Relaxed structures from a DFT study of a Si dangling bond (backed by three O) near the interface of SiO2 on Si(001) (model 2)

They can include metastable forms and reference structures, such as a clean host or a free molecule. Learned potentials proposed many of the starting structures, and made any amorphous part.

A reaction's end (ClH6O84Si167, net moment 1 μB), relaxed in r2SCAN:
258
Lattice="12.1738 0 0 0 12.1738 0 0.0833 -0.0539 29.9199" pbc="T T T"
H 12.129 8.181 0.061
Si 9.07 6.954 0.213
Si 7.021 10.754 0.55
Si 4.107 5.251 0.673
O 7.856 7.946 0.658
Si 0.939 0.411 0.818
O 8.597 5.587 0.942
H 3.528 1.238 1.138
Si 10.054 3.01 1.093
O 3.865 6.804 1.057
Si 11.167 7.757 1.093
O 2.047 11.424 1.147
Si 4.913 1.769 1.237
Si 0.02 4.094 1.221
Si 10.91 11.646 1.258
Si 7.317 8.846 1.94
O 2.987 9.103 1.889
Si 6.148 0.059 2.223
Si 8.732 4.594 2.237
Si 1.133 2.336 2.3
Si 4.735 3.768 2.381
Si 3.541 7.652 2.415
Si 9.92 1.151 2.483
Si 12.055 6.067 2.463
Si 10.995 9.658 2.465
Si 2.514 10.566 2.458
Si 6.739 4.276 3.54
Si 5.589 8.001 3.506
Si 7.931 0.664 3.641
Si 9.033 9.19 3.619
Si 4.353 11.499 3.619
Si 2.954 3.008 3.684
Si 1.796 6.676 3.703
Si 10.274 5.459 3.823
Si 0.636 10.224 3.829
Si 11.647 1.813 3.876
Si 6.13 6.13 4.899
Si 3.676 1.166 4.977
Si 7.309 2.48 4.993
Si 9.639 7.352 5.043
Si 4.939 9.714 5.016
Si 8.492 10.994 5.018
Si 2.39 4.841 5.053
Si 0.048 12.107 5.129
Si 10.973 3.656 5.158
Si 1.222 8.431 5.167
Si 4.291 5.481 6.308
Si 1.893 0.564 6.417
Si 5.486 1.831 6.35
Si 9.112 3.037 6.425
Si 7.857 6.706 6.404
Si 11.501 7.889 6.431
Si 3.103 9.094 6.402
Si 6.704 10.361 6.404
Si 10.335 11.54 6.403
Si 0.616 4.272 6.486
Si 6.095 0.013 7.737
Si 4.882 3.661 7.715
Si 3.68 7.272 7.745
Si 9.738 1.195 7.759
Si 1.25 2.4 7.769
Si 8.502 4.876 7.763
Si 12.142 6.091 7.816
Si 7.28 8.533 7.768
Si 10.938 9.729 7.779
Si 2.483 10.921 7.772
Si 7.921 0.586 9.109
Si 11.583 1.78 9.114
Si 3.067 3.039 9.112
Si 6.689 4.25 9.122
Si 1.833 6.715 9.119
Si 5.465 7.918 9.13
Si 9.109 9.121 9.124
Si 0.621 10.333 9.111
Si 4.292 11.573 9.119
Si 10.319 5.464 9.152
Si 3.667 1.206 10.489
Si 7.289 2.392 10.463
Si 10.945 3.602 10.458
Si 2.441 4.873 10.454
Si 6.101 6.099 10.472
Si 9.727 7.318 10.489
Si 1.225 8.535 10.502
Si 4.87 9.758 10.487
Si 8.527 10.948 10.488
Si 12.194 12.136 10.504
Si 9.12 2.964 11.807
Si 0.6 4.25 11.786
Si 4.275 5.48 11.808
Si 7.912 6.73 11.849
Si 6.696 10.37 11.837
Si 1.855 0.571 11.867
Si 5.485 1.794 11.863
Si 11.546 7.939 11.851
Si 3.043 9.187 11.861
Si 10.365 11.506 11.866
Si 1.246 2.443 13.138
Si 8.502 4.824 13.09
Si 12.121 6.07 13.127
Si 3.689 7.332 13.127
Si 9.718 1.142 13.202
Si 4.903 3.659 13.174
Si 7.352 8.602 13.212
Si 10.982 9.723 13.317
Si 2.424 10.949 13.336
Si 6.034 12.129 13.258
Si 1.806 6.734 14.367
Si 11.599 1.797 14.454
Si 3.081 3.04 14.496
Si 6.743 4.265 14.526
Si 10.27 5.425 14.465
Si 5.516 7.955 14.496
Si 7.876 0.527 14.582
Si 9.137 9.164 14.695
Si 4.257 11.508 14.734
Si 0.6 10.352 14.761
Si 2.538 4.981 15.688
Si 7.401 2.44 15.849
Si 10.969 3.601 15.784
Si 6.353 6.203 15.807
Si 9.403 7.114 15.866
Si 12.149 0.145 16.021
Si 3.66 1.283 15.956
Si 1.168 8.349 15.952
Si 4.837 9.569 16.084
Si 8.5 10.995 16.132
O 7.866 6.658 16.439
Si 0.607 4.49 16.957
Si 4.222 6.033 17.02
Si 11.498 7.298 17.105
Si 5.562 1.977 17.187
Si 9.348 2.598 17.19
Si 10.102 0.27 17.259
Si 1.793 0.916 17.347
Si 3.207 8.222 17.287
Si 6.735 9.979 17.481
O 12.122 5.865 17.601
O 5.311 3.323 18.068
O 6.014 0.832 18.241
H 2.164 11.96 18.237
Si 1.457 3.006 18.518
O 11.37 8.143 18.479
O 9.123 3.365 18.648
Si 4.271 4.4 18.686
O 3.004 8.532 18.893
O 2.891 3.613 19.035
Si 6.02 11.591 19.009
Si 7.326 8.349 19.195
O 9.874 10.158 19.196
O 8.872 7.801 19.316
Si 10.479 11.644 19.421
O 6.288 7.135 19.519
Si 10.261 8.638 19.523
O 4.535 11.356 19.624
O 0.479 2.928 19.808
O 12.054 11.653 19.862
O 4.898 4.938 20.076
Si 8.893 3.19 20.248
O 7.082 11.667 20.231
O 7.884 1.957 20.499
Si 2.948 8.325 20.503
O 9.65 0.068 20.68
Si 5.394 6.358 20.66
O 2.326 0.01 20.801
O 1.454 7.896 20.946
H 7.355 9.243 20.904
Si 8.111 0.445 21.035
O 10.308 2.868 20.957
O 8.239 4.484 20.978
O 4.085 7.262 20.982
O 10.986 8.617 20.951
Si 3.661 11.265 20.98
Si 11.89 2.732 21.212
O 3.255 9.728 21.226
Si 0.75 12.077 21.179
Si 12.203 7.879 21.718
O 0.162 1.284 21.771
O 11.736 6.337 21.794
O 6.302 5.972 21.945
Cl 7.758 9.196 22.232
O 4.56 11.735 22.229
O 0.115 3.818 22.322
Si 7.341 4.774 22.312
O 0.653 10.947 22.302
H 7.898 0.339 22.478
O 6.591 3.397 22.753
Si 12.015 5.266 22.958
O 0.102 8.601 23.176
O 8.248 5.214 23.585
Si 12.215 10.177 23.567
O 1.16 5.769 23.723
Si 4.598 0.007 23.778
O 4.958 1.576 23.777
O 10.709 10.73 23.8
O 10.816 5.306 24.024
Si 6.119 2.634 24.104
O 3.138 11.891 24.418
Si 9.427 4.789 24.617
O 5.707 11.404 24.642
O 9.556 3.175 24.73
O 7.341 1.84 24.832
O 0.967 10.456 24.876
O 8.207 10.665 24.851
O 3.244 5.201 25.022
O 5.606 6.363 24.979
O 6.311 8.892 25.011
Si 9.738 11.1 25.043
O 5.513 3.748 25.095
O 9.696 0.546 25.228
Si 1.66 5.39 25.196
Si 8.846 1.912 25.441
Si 6.718 10.405 25.387
Si 4.753 5.096 25.51
Si 2.386 10.954 25.493
O 0.977 3.967 25.616
Si 6.043 7.603 25.92
O 3.317 9.692 25.897
O 9.199 5.456 26.078
O 1.288 6.61 26.202
O 10.333 10.188 26.236
O 2.919 2.441 26.553
O 0.454 1.543 26.824
Si 1.384 2.896 26.771
O 7.377 7.241 26.756
O 2.148 11.74 26.883
O 8.773 2.228 27.023
O 4.852 7.897 26.975
O 6.649 10.559 27.017
O 4.733 5.155 27.128
H 3.629 2.632 27.175
Si 8.281 6.016 27.288
Si 3.723 8.99 27.309
O 12.013 8.487 27.503
Si 1.089 7.419 27.594
Si 11.135 9.866 27.586
Si 0.909 0.22 27.679
O 7.312 4.802 27.776
O 2.415 8.29 27.947
O 12.019 11.195 27.884
O 5.429 2.914 28.09
O 1.156 3.677 28.152
Si 5.774 4.505 28.163
O 5.459 0.296 28.298
O 4.394 10.052 28.346
Si 5.804 10.873 28.387
O 9.289 0.147 28.494
Si 8.873 1.714 28.534
O 9.165 6.579 28.529
O 0.912 6.264 28.735
O 10.002 9.778 28.769
Si 5.854 1.675 29.057
O 1.287 0.744 29.17
O 7.452 1.799 29.294
Si 1.312 4.777 29.303
O 9.868 2.646 29.404
O 5.495 5.124 29.621
Si 9.39 11.09 29.585
O 2.881 4.719 29.762

A reaction's end (ClH6O84Si167, net moment 1 μB), relaxed in r2SCAN:
258
Lattice="12.1738 0 0 0 12.1738 0 0.0833 -0.0539 29.9199" pbc="T T T"
H 12.132 8.185 0.072
Si 9.065 6.943 0.203
Si 7.02 10.746 0.573
Si 4.117 5.247 0.675
O 7.852 7.928 0.669
Si 0.943 0.417 0.836
O 8.611 5.567 0.927
H 3.532 1.235 1.135
Si 10.068 3.008 1.138
O 3.885 6.803 1.056
Si 11.162 7.753 1.092
O 2.048 11.423 1.149
Si 4.918 1.766 1.229
Si 0.029 4.091 1.243
Si 10.911 11.652 1.269
O 2.995 9.102 1.885
Si 7.321 8.834 1.95
Si 6.148 0.06 2.23
Si 8.736 4.599 2.244
Si 1.141 2.334 2.32
Si 4.743 3.763 2.38
Si 3.549 7.651 2.411
Si 9.927 1.145 2.512
Si 12.058 6.071 2.467
Si 10.995 9.656 2.464
Si 2.518 10.563 2.458
Si 6.742 4.277 3.541
Si 5.592 7.999 3.509
Si 9.037 9.188 3.623
Si 4.354 11.499 3.621
Si 7.93 0.662 3.65
Si 2.965 3.007 3.689
Si 1.802 6.678 3.7
Si 10.278 5.465 3.826
Si 0.639 10.22 3.827
Si 11.656 1.811 3.895
Si 6.131 6.128 4.898
Si 3.681 1.165 4.981
Si 7.312 2.482 4.995
Si 9.643 7.354 5.047
Si 4.943 9.715 5.015
Si 8.494 10.991 5.02
Si 2.395 4.843 5.051
Si 0.056 12.101 5.135
Si 10.974 3.66 5.162
Si 1.227 8.43 5.165
Si 4.293 5.482 6.306
Si 1.899 0.562 6.419
Si 5.491 1.831 6.35
Si 9.114 3.037 6.427
Si 7.859 6.705 6.401
Si 11.506 7.889 6.429
Si 3.107 9.095 6.398
Si 6.707 10.359 6.404
Si 10.338 11.538 6.402
Si 0.621 4.274 6.484
Si 6.102 0.012 7.733
Si 4.884 3.661 7.711
Si 3.684 7.274 7.739
Si 9.742 1.193 7.756
Si 1.252 2.4 7.764
Si 8.5 4.876 7.76
Si 12.145 6.092 7.813
Si 7.282 8.53 7.763
Si 10.941 9.727 7.776
Si 2.49 10.919 7.77
Si 7.926 0.584 9.104
Si 11.586 1.78 9.11
Si 3.069 3.038 9.105
Si 6.689 4.251 9.118
Si 10.318 5.464 9.145
Si 1.837 6.718 9.109
Si 5.468 7.918 9.124
Si 9.111 9.118 9.117
Si 0.625 10.334 9.103
Si 4.3 11.571 9.112
Si 10.942 3.603 10.45
Si 2.444 4.877 10.439
Si 3.673 1.203 10.478
Si 7.293 2.39 10.454
Si 6.099 6.102 10.466
Si 9.727 7.317 10.481
Si 1.228 8.537 10.492
Si 4.877 9.758 10.481
Si 8.53 10.943 10.48
Si 12.197 12.134 10.496
Si 9.119 2.963 11.802
Si 0.6 4.262 11.763
Si 4.272 5.482 11.799
Si 7.91 6.73 11.84
Si 11.548 7.941 11.837
Si 3.048 9.187 11.846
Si 6.702 10.367 11.833
Si 1.863 0.565 11.853
Si 5.49 1.791 11.851
Si 10.367 11.501 11.855
Si 1.252 2.451 13.096
Si 8.499 4.826 13.08
Si 12.126 6.076 13.113
Si 3.679 7.333 13.119
Si 9.714 1.133 13.189
Si 4.911 3.659 13.153
Si 7.351 8.597 13.208
Si 6.038 12.128 13.248
Si 10.982 9.719 13.306
Si 2.433 10.942 13.325
Si 11.612 1.796 14.404
Si 10.273 5.434 14.443
Si 1.796 6.749 14.369
Si 3.076 3.049 14.455
Si 6.742 4.265 14.517
Si 5.508 7.946 14.483
Si 7.876 0.519 14.582
Si 9.14 9.159 14.687
Si 0.606 10.338 14.742
Si 4.265 11.502 14.724
Si 10.985 3.597 15.727
Si 2.554 4.986 15.659
Si 7.408 2.443 15.842
Si 6.347 6.2 15.802
Si 3.652 1.297 15.907
Si 9.4 7.109 15.861
Si 12.173 0.148 15.963
Si 1.145 8.35 15.977
Si 4.836 9.553 16.074
Si 8.491 10.978 16.132
O 7.863 6.652 16.419
Si 0.624 4.468 16.899
Si 4.218 6.034 17.018
Si 5.538 1.997 17.143
Si 11.475 7.264 17.133
Si 10.13 0.282 17.179
Si 9.376 2.627 17.154
Si 1.805 0.903 17.315
Si 3.199 8.22 17.288
Si 6.726 9.917 17.479
O 12.132 5.828 17.558
O 5.306 3.334 18.042
O 5.911 0.823 18.188
H 2.2 11.946 18.196
Si 1.453 2.992 18.47
O 9.201 3.452 18.595
O 11.311 7.983 18.574
Si 4.256 4.392 18.676
O 3.001 8.532 18.896
Si 5.998 11.571 18.918
O 2.88 3.592 19.011
O 9.992 10.162 19.101
Si 10.601 11.647 19.294
Si 7.235 8.403 19.35
O 6.248 7.103 19.506
O 8.8 7.906 19.462
Si 10.24 8.646 19.559
O 0.436 2.951 19.733
O 4.586 11.327 19.675
O 12.152 11.657 19.808
O 7.201 11.67 20.007
O 4.867 4.91 20.08
Si 8.917 3.256 20.184
O 7.904 1.999 20.317
O 9.742 0.145 20.497
Si 2.931 8.32 20.506
H 6.956 9.234 20.544
Si 5.363 6.337 20.651
O 2.378 0.016 20.843
Si 8.194 0.487 20.764
O 10.297 2.913 20.947
O 1.425 7.924 20.942
O 8.213 4.495 20.956
O 4.048 7.235 20.985
O 10.958 8.691 20.995
Si 3.697 11.244 21.017
Si 11.888 2.765 21.158
O 3.253 9.714 21.239
Si 0.787 12.098 21.16
O 0.174 1.316 21.703
Si 12.183 7.926 21.733
O 11.699 6.388 21.804
O 6.278 5.957 21.942
O 0.138 3.861 22.251
Si 7.328 4.763 22.307
O 0.625 10.994 22.302
O 4.599 11.671 22.279
Cl 7.887 0.231 22.722
O 6.62 3.374 22.777
Si 11.999 5.283 22.932
O 0.106 8.644 23.192
O 8.239 5.225 23.57
Si 12.21 10.222 23.579
O 1.123 5.788 23.728
Si 4.632 -0.013 23.816
O 4.976 1.556 23.787
O 10.703 10.766 23.831
O 10.8 5.269 23.994
Si 6.102 2.644 24.137
H 0.947 1.444 24.203
O 3.168 11.884 24.448
Si 9.411 4.772 24.602
O 9.527 3.157 24.712
O 5.734 11.41 24.718
O 0.969 10.494 24.882
O 8.228 10.552 24.919
O 7.274 1.932 25.013
O 5.414 3.77 25.05
O 5.552 6.371 24.974
O 6.272 8.88 24.988
O 3.178 5.239 25.06
Si 9.731 11.093 25.088
Si 1.594 5.411 25.212
O 9.615 0.53 25.304
Si 6.721 10.364 25.431
Si 8.823 1.935 25.5
Si 4.692 5.112 25.514
Si 2.386 10.971 25.518
O 0.912 3.985 25.631
Si 6.016 7.597 25.914
O 3.294 9.697 25.934
O 9.193 5.446 26.063
O 1.217 6.627 26.217
O 10.378 10.2 26.264
O 2.881 2.464 26.505
O 7.366 7.229 26.722
Si 1.35 2.907 26.769
O 0.419 1.554 26.862
O 2.139 11.769 26.9
O 4.851 7.904 26.992
O 8.857 2.288 27.072
H 3.591 2.603 27.141
O 4.711 5.153 27.132
O 6.648 10.487 27.061
Si 8.268 6.008 27.268
Si 3.714 8.987 27.337
Si 1.073 7.418 27.624
O 12.011 8.498 27.556
Si 11.143 9.878 27.63
Si 0.902 0.236 27.71
O 7.294 4.796 27.749
O 12.029 11.202 27.944
O 2.415 8.268 27.97
O 5.42 2.901 28.074
O 1.168 3.681 28.16
Si 5.761 4.494 28.15
O 5.494 0.28 28.298
O 4.381 10.049 28.379
Si 5.804 10.851 28.418
O 9.274 0.155 28.513
O 9.141 6.577 28.516
Si 8.893 1.731 28.568
O 0.905 6.258 28.76
O 9.991 9.788 28.792
Si 5.862 1.672 29.049
O 1.296 0.768 29.193
O 7.456 1.832 29.296
Si 1.313 4.771 29.319
O 9.891 2.636 29.454
O 5.497 5.106 29.615
Si 9.38 11.101 29.607
O 2.882 4.719 29.778

A reaction's end (ClH6O84Si167, net moment 1 μB), relaxed in r2SCAN:
258
Lattice="12.1738 0 0 0 12.1738 0 0.0833 -0.0539 29.9199" pbc="T T T"
H 12.12 8.184 0.074
Si 9.053 6.935 0.203
Si 7.026 10.739 0.599
Si 4.104 5.235 0.666
O 7.842 7.922 0.672
Si 0.935 0.418 0.845
O 8.598 5.561 0.931
H 3.527 1.223 1.136
Si 10.057 3 1.134
O 3.874 6.791 1.051
Si 11.15 7.747 1.092
O 2.04 11.42 1.145
Si 4.912 1.754 1.228
Si 0.018 4.08 1.244
Si 10.907 11.648 1.278
O 2.988 9.095 1.88
Si 7.318 8.823 1.961
Si 6.143 0.056 2.241
Si 8.726 4.591 2.245
Si 1.131 2.33 2.329
Si 4.735 3.754 2.374
Si 3.54 7.642 2.405
Si 9.917 1.141 2.514
Si 12.048 6.064 2.465
Si 10.986 9.648 2.468
Si 2.51 10.557 2.453
Si 6.731 4.27 3.541
Si 5.58 7.991 3.51
Si 9.031 9.179 3.63
Si 4.343 11.493 3.623
Si 7.923 0.66 3.658
Si 2.959 3.004 3.691
Si 1.793 6.672 3.697
Si 10.269 5.458 3.826
Si 0.632 10.214 3.825
Si 11.643 1.807 3.9
Si 6.12 6.121 4.9
Si 3.672 1.16 4.982
Si 7.302 2.48 5
Si 9.635 7.345 5.05
Si 4.932 9.707 5.016
Si 8.485 10.985 5.023
Si 2.386 4.839 5.052
Si 0.046 12.094 5.134
Si 10.962 3.657 5.166
Si 1.219 8.423 5.163
Si 4.283 5.478 6.311
Si 1.889 0.558 6.419
Si 5.481 1.827 6.354
Si 9.102 3.037 6.432
Si 7.848 6.7 6.402
Si 11.498 7.883 6.429
Si 3.096 9.088 6.4
Si 6.696 10.354 6.404
Si 10.33 11.533 6.402
Si 0.611 4.271 6.485
Si 6.091 0.008 7.735
Si 4.872 3.657 7.717
Si 3.672 7.27 7.744
Si 9.733 1.19 7.754
Si 1.24 2.395 7.766
Si 8.486 4.876 7.766
Si 12.134 6.087 7.814
Si 7.271 8.526 7.762
Si 10.93 9.722 7.774
Si 2.48 10.915 7.769
Si 7.919 0.579 9.101
Si 11.573 1.779 9.111
Si 3.056 3.031 9.108
Si 6.675 4.253 9.126
Si 10.306 5.464 9.148
Si 1.823 6.714 9.114
Si 5.458 7.918 9.125
Si 9.1 9.114 9.115
Si 0.613 10.332 9.1
Si 4.288 11.566 9.114
Si 7.287 2.386 10.45
Si 2.428 4.868 10.441
Si 3.659 1.196 10.48
Si 10.929 3.603 10.453
Si 6.082 6.107 10.475
Si 9.716 7.317 10.484
Si 1.216 8.539 10.49
Si 4.869 9.756 10.486
Si 8.522 10.94 10.477
Si 12.182 12.13 10.494
Si 5.483 1.788 11.841
Si 9.108 2.959 11.806
Si 0.585 4.256 11.772
Si 4.247 5.487 11.803
Si 7.9 6.734 11.845
Si 11.537 7.949 11.838
Si 3.034 9.186 11.845
Si 6.697 10.37 11.835
Si 1.845 0.555 11.853
Si 10.355 11.493 11.856
Si 1.228 2.435 13.1
Si 4.904 3.657 13.133
Si 8.485 4.825 13.08
Si 12.12 6.087 13.11
Si 3.641 7.335 13.129
Si 9.702 1.123 13.19
Si 7.345 8.604 13.216
Si 6.032 12.135 13.248
Si 10.975 9.72 13.318
Si 2.407 10.933 13.326
Si 11.594 1.756 14.421
Si 3.07 3.049 14.425
Si 10.269 5.443 14.425
Si 1.758 6.769 14.409
Si 6.72 4.27 14.512
Si 5.487 7.946 14.463
Si 7.866 0.535 14.591
Si 9.136 9.168 14.708
Si 4.245 11.513 14.701
Si 0.588 10.333 14.772
Si 2.57 4.984 15.633
Si 11.009 3.603 15.681
Si 7.413 2.469 15.85
Si 6.328 6.21 15.792
Si 3.645 1.311 15.881
Si 9.385 7.101 15.86
Si 12.145 0.124 16.003
Si 4.778 9.552 16.03
Si 1.077 8.352 16.056
Si 8.452 10.993 16.149
O 7.846 6.652 16.409
Si 0.665 4.413 16.86
Si 4.205 6.058 17.001
Si 5.524 2.027 17.123
Si 9.395 2.747 17.14
Si 11.408 7.175 17.209
Si 1.825 0.878 17.312
Si 3.172 8.233 17.289
Si 9.91 0.383 17.372
Si 6.642 9.935 17.427
O 12.174 5.77 17.503
O 5.331 3.385 17.997
O 5.815 0.86 18.207
H 2.285 11.924 18.168
Si 1.501 2.967 18.459
O 9.302 3.629 18.556
Si 4.276 4.425 18.653
O 11.063 7.564 18.745
O 10.649 10.087 18.779
O 3.043 8.566 18.902
Si 5.947 11.581 18.873
O 2.92 3.596 18.99
Si 10.916 11.616 19.246
Si 7.133 8.572 19.393
Si 8.553 0.467 19.549
O 6.368 7.125 19.528
O 8.741 8.43 19.649
Si 10.326 8.716 19.57
O 0.51 2.943 19.739
O 4.639 11.332 19.775
O 0.232 11.799 19.849
O 7.274 11.673 19.853
O 4.903 4.956 20.044
O 8.098 1.931 20.061
Si 9.003 3.271 20.123
O 9.83 12.047 20.402
Si 2.972 8.338 20.51
H 6.584 9.349 20.528
Si 5.428 6.362 20.636
O 10.366 2.894 20.896
O 1.474 7.896 20.938
O 2.527 0.118 21.034
O 8.23 4.418 20.955
O 4.129 7.286 20.971
O 11.067 8.837 20.993
Si 3.769 11.243 21.127
Si 11.951 2.814 21.163
Si 0.925 0.036 21.272
O 3.225 9.737 21.261
H 7.339 11.775 21.634
Si 0.063 7.993 21.738
O 0.274 1.414 21.797
O 11.665 6.489 21.835
O 6.322 5.94 21.927
O 0.147 3.968 22.207
Si 7.334 4.715 22.293
O 0.67 11.082 22.368
O 4.715 11.539 22.394
Cl 7.816 0.196 22.681
O 6.583 3.343 22.727
Si 11.985 5.36 22.933
O 0.201 8.7 23.195
O 8.232 5.154 23.571
Si 0.07 10.265 23.61
O 1.107 5.842 23.746
O 4.974 1.531 23.805
O 10.713 10.746 23.835
Si 4.676 -0.043 23.899
O 10.785 5.295 23.99
Si 6.104 2.628 24.106
O 3.186 11.871 24.48
Si 9.417 4.755 24.608
O 9.584 3.146 24.735
O 0.967 10.537 24.938
O 5.742 11.437 24.883
O 7.307 1.947 24.961
O 5.431 3.767 25.018
O 3.179 5.223 25.027
O 5.54 6.37 24.968
O 6.249 8.885 25.018
O 8.242 10.502 24.96
Si 9.735 11.075 25.085
Si 1.6 5.414 25.21
O 9.606 0.515 25.271
Si 8.839 1.926 25.488
Si 4.691 5.096 25.492
Si 6.743 10.345 25.499
O 0.914 3.983 25.61
Si 2.4 10.976 25.563
Si 6 7.585 25.923
O 3.282 9.682 25.973
O 9.182 5.433 26.063
O 1.249 6.614 26.244
O 10.404 10.212 26.273
O 2.888 2.495 26.493
O 7.353 7.212 26.723
O 0.438 1.545 26.843
Si 1.349 2.911 26.757
O 2.176 11.782 26.945
O 4.837 7.876 27.01
O 8.844 2.259 27.065
O 4.704 5.122 27.111
O 6.701 10.425 27.133
H 3.586 2.579 27.151
Si 8.256 5.993 27.268
Si 3.715 8.968 27.37
Si 1.079 7.41 27.645
O 12.023 8.494 27.56
Si 11.161 9.879 27.638
Si 0.913 0.243 27.722
O 7.285 4.776 27.747
O 2.417 8.254 28.013
O 12.052 11.199 27.959
O 5.415 2.876 28.069
O 1.145 3.683 28.147
Si 5.75 4.471 28.138
O 5.51 0.251 28.304
O 4.397 10.024 28.407
O 9.273 0.143 28.518
O 9.127 6.564 28.518
Si 5.821 10.822 28.456
Si 8.887 1.717 28.566
O 0.888 6.25 28.777
O 10.005 9.784 28.799
Si 5.862 1.651 29.048
O 1.28 0.793 29.206
O 7.454 1.822 29.3
Si 1.298 4.758 29.319
O 9.885 2.628 29.449
O 5.478 5.09 29.599
Si 9.384 11.091 29.612
O 2.868 4.703 29.774
